Relaxed crystal structures

Mg2BiN (R-3m), relaxed in r2SCAN+rVV10:
{"group": "R-3m", "cell": {"a": 3.299, "c": 22.158}, "sites": [["Mg", "6c", 0, 0, 0.2119], ["Bi", "3a", 0, 0, 0], ["N", "3b", 0, 0, 0.5]]}

Mg2BiN (Imma), relaxed in r2SCAN+rVV10:
{"group": "Imma", "cell": {"a": 4.238, "b": 6.794, "c": 10.091}, "sites": [["Mg", "4a", 0, 0, 0], ["Mg", "4e", 0, 0.25, 0.3333], ["Bi", "4e", 0, 0.25, 0.6477], ["N", "4e", 0, 0.25, 0.12]]}

Zn2BiN (Pnma), no spin, relaxed in r2SCAN+rVV10:
{"group": "Pnma", "cell": {"a": 5.604, "b": 6.417, "c": 8.296}, "sites": [["Zn", "4a", 0, 0, 0], ["Zn", "4c", 0.3794, 0.25, 0.1867], ["Bi", "4c", 0.0384, 0.25, 0.6553], ["N", "4c", 0.0524, 0.25, 0.1136]]}
